Relaxed surfaces of Mo5O14Cl2 (P21)

Miller indices refer to the conventional cell with roughly a = 5.5 Å, b = 5.4 Å, c = 21.4 Å, beta = 99.0°. A slab's termination, or an adsorbate's site, needn't be the most stable one. Unless it was free, the lattice is the bulk crystal's, which may come from another functional.

A (001) slab (4 Cl, 10 Mo and 28 O atoms), relaxed in r2SCAN+rVV10:
42
Lattice="5.4573 0 0 0 5.4192 0 0 0 33.3634" pbc="T T F"
Cl 4.074 1.263 7.288
Cl 1.468 4.494 7.29
O 2.424 2.447 9.344
O 5.238 2.938 9.292
Mo 1.298 3.745 9.438
Mo 4.127 1.052 9.569
O 0.182 0.215 9.685
O 2.982 5.184 9.718
O 4.053 1.829 11.278
O 1.292 3.906 11.325
O 2.937 0.064 12.827
O 0.28 0.541 12.85
Mo 1.419 4.672 13.026
Mo 4.047 1.953 13.169
O 2.534 2.778 13.352
O 5.191 3.237 13.355
O 4.148 1.151 14.864
O 1.427 4.583 14.918
O 2.463 2.497 16.414
O 5.262 2.951 16.405
Mo 1.315 3.775 16.607
Mo 4.142 1.065 16.756
O 2.994 5.206 16.949
O 0.195 0.242 16.959
O 4.031 1.874 18.446
O 1.31 3.861 18.499
O 2.924 0.069 20.012
O 0.266 0.528 20.008
Mo 1.41 4.662 20.194
Mo 4.038 1.963 20.337
O 2.521 2.774 20.536
O 5.178 3.251 20.514
O 4.166 1.196 22.039
O 1.404 4.539 22.085
O 2.475 2.475 23.645
O 5.275 2.925 23.678
Mo 1.33 3.762 23.795
Mo 4.16 1.035 23.925
O 3.034 5.157 24.019
O 0.22 0.228 24.072
Cl 3.99 1.784 26.073
Cl 1.384 3.973 26.075
